Relaxed structures: P-4m2 AlGaAs2(100) [zincblende (110)] on F-43m GaAs(110)

1 cell of AlGaAs2(100) on 1 of GaAs(110), with [010] along [1-10]; the film is strained by +0.0% and −0.4% in the plane and +0.3% along its normal. The learned potential PET-MAD placed the film on the substrate, for up to three pairs of terminations. DFT then relaxed up to 6 Å on each side of the interface, with the rest of the substrate held and the rest of the film rigid, and the same atoms of each slab alone.

The interface (6 Al, 24 As and 18 Ga atoms), relaxed in r2SCAN+rVV10:
48
Lattice="3.9949 0 0 0 5.6497 0 0 0 60.48" pbc="T T F"
As 3.987 1.229 7.016
Ga 1.99 2.421 7.685
Ga 3.994 0.015 9.17
As 1.995 4.246 9.269
As 3.994 1.387 11.235
Ga 1.997 2.811 11.267
Ga 0 0 13.249
As 1.998 4.237 13.249
As 0 1.412 15.246
Ga 1.998 2.825 15.246
Ga 0 0 17.244
As 1.998 4.237 17.244
As 0 1.412 19.241
Ga 1.998 2.825 19.241
Ga 0 0 21.239
As 1.998 4.237 21.239
As 0 1.412 23.236
Ga 1.998 2.825 23.236
As 1.998 4.235 25.231
Ga 0 5.646 25.23
As 0.001 1.408 27.228
Ga 1.998 2.819 27.223
As 1.999 4.226 29.221
Ga 0.001 5.639 29.22
As 0.001 1.399 31.223
Al 1.999 2.81 31.22
As 1.999 4.22 33.222
Ga 0.001 5.636 33.224
As 0.001 1.399 35.225
Al 1.999 2.811 35.225
As 1.999 4.215 37.231
Ga 0 5.641 37.231
As 0.003 1.41 39.234
Al 1.999 2.815 39.234
As 1.999 4.215 41.237
Ga 0 5.641 41.237
As 0.003 1.41 43.24
Al 1.999 2.815 43.241
As 1.999 4.215 45.244
Ga 0 5.641 45.243
As 0.003 1.41 47.247
Al 1.999 2.815 47.247
Ga 0.005 5.623 49.225
As 2.003 4.19 49.272
As 0.006 1.417 51.225
Al 2.005 2.828 51.35
Ga 0.001 5.223 52.786
As 2 4.058 53.486

The strained slab of P-4m2 AlGaAs2(100) [zincblende (110)] alone (6 Al, 12 As and 6 Ga atoms), relaxed in r2SCAN+rVV10:
24
Lattice="3.9949 0 0 0 5.6497 0 0 0 35.84" pbc="T T F"
As 0 1.204 6.66
Al 1.998 2.385 7.33
Ga 0.002 5.649 8.817
As 1.999 4.219 8.908
As 0.002 1.369 10.886
Al 1.999 2.794 10.921
As 2 4.205 12.912
Ga 0.001 5.631 12.912
As 0.004 1.4 14.915
Al 2 2.805 14.915
As 2 4.205 16.918
Ga 0.001 5.631 16.918
As 0.004 1.4 18.921
Al 2 2.805 18.922
As 2 4.205 20.924
Ga 0.001 5.631 20.924
As 0.004 1.4 22.927
Al 2 2.805 22.928
Ga 0.006 5.613 24.906
As 2.004 4.18 24.952
As 0.007 1.407 26.906
Al 2.006 2.818 27.031
Ga 0.002 5.213 28.467
As 2.001 4.048 29.167

The interface (6 Al, 24 As and 18 Ga atoms), relaxed in r2SCAN+rVV10:
48
Lattice="3.9949 0 0 0 5.6497 0 0 0 60.48" pbc="T T F"
As 3.987 1.229 7.018
Ga 1.99 2.421 7.687
Ga 3.994 0.015 9.172
As 1.995 4.246 9.271
As 3.994 1.387 11.237
Ga 1.997 2.811 11.269
Ga 0 0 13.251
As 1.998 4.237 13.251
As 0 1.412 15.248
Ga 1.998 2.825 15.248
Ga 0 0 17.246
As 1.998 4.237 17.246
As 0 1.412 19.243
Ga 1.998 2.825 19.243
Ga 0 0 21.241
As 1.998 4.237 21.241
As 0 1.412 23.238
Ga 1.998 2.825 23.238
As 1.999 4.237 25.233
Ga 0.002 5.649 25.232
As 0.001 1.411 27.225
Ga 2 2.822 27.228
As 1.999 4.234 29.22
Ga 0.002 5.645 29.218
As 0.004 1.398 31.216
Ga 2.002 2.813 31.211
As 1.998 4.225 33.212
Al 0.001 5.631 33.207
As 0.004 1.385 35.207
Ga 2.002 2.805 35.211
As 1.999 4.224 37.206
Al 0 5.629 37.207
As 0 1.379 39.209
Ga 1.997 2.805 39.209
As 1.999 4.224 41.212
Al 0 5.629 41.213
As 0 1.379 43.216
Ga 1.997 2.805 43.215
As 1.999 4.224 45.219
Al 0 5.629 45.219
As 0 1.379 47.222
Ga 1.997 2.805 47.222
As 1.998 4.196 49.24
Al 0.001 5.615 49.212
As 0.005 1.39 51.214
Ga 2.004 2.819 51.31
Al 3.991 5.211 52.799
As 1.995 4.031 53.462

The strained slab of P-4m2 AlGaAs2(100) [zincblende (110)] alone (6 Al, 12 As and 6 Ga atoms), relaxed in r2SCAN+rVV10:
24
Lattice="3.9949 0 0 0 5.6497 0 0 0 35.84" pbc="T T F"
As 3.994 1.223 6.669
Ga 1.997 2.39 7.367
Al 3.994 5.649 8.81
As 1.997 4.231 8.927
As 0 1.365 10.882
Ga 1.998 2.792 10.93
As 1.999 4.224 12.908
Al 0 5.629 12.909
As 0 1.379 14.912
Ga 1.997 2.805 14.911
As 1.999 4.224 16.914
Al 0 5.629 16.915
As 0 1.379 18.918
Ga 1.997 2.805 18.917
As 1.999 4.224 20.921
Al 0 5.629 20.921
As 0 1.379 22.924
Ga 1.997 2.805 22.924
As 1.998 4.196 24.942
Al 0.001 5.615 24.914
As 0.005 1.39 26.916
Ga 2.004 2.819 27.012
Al 3.991 5.211 28.501
As 1.995 4.031 29.164
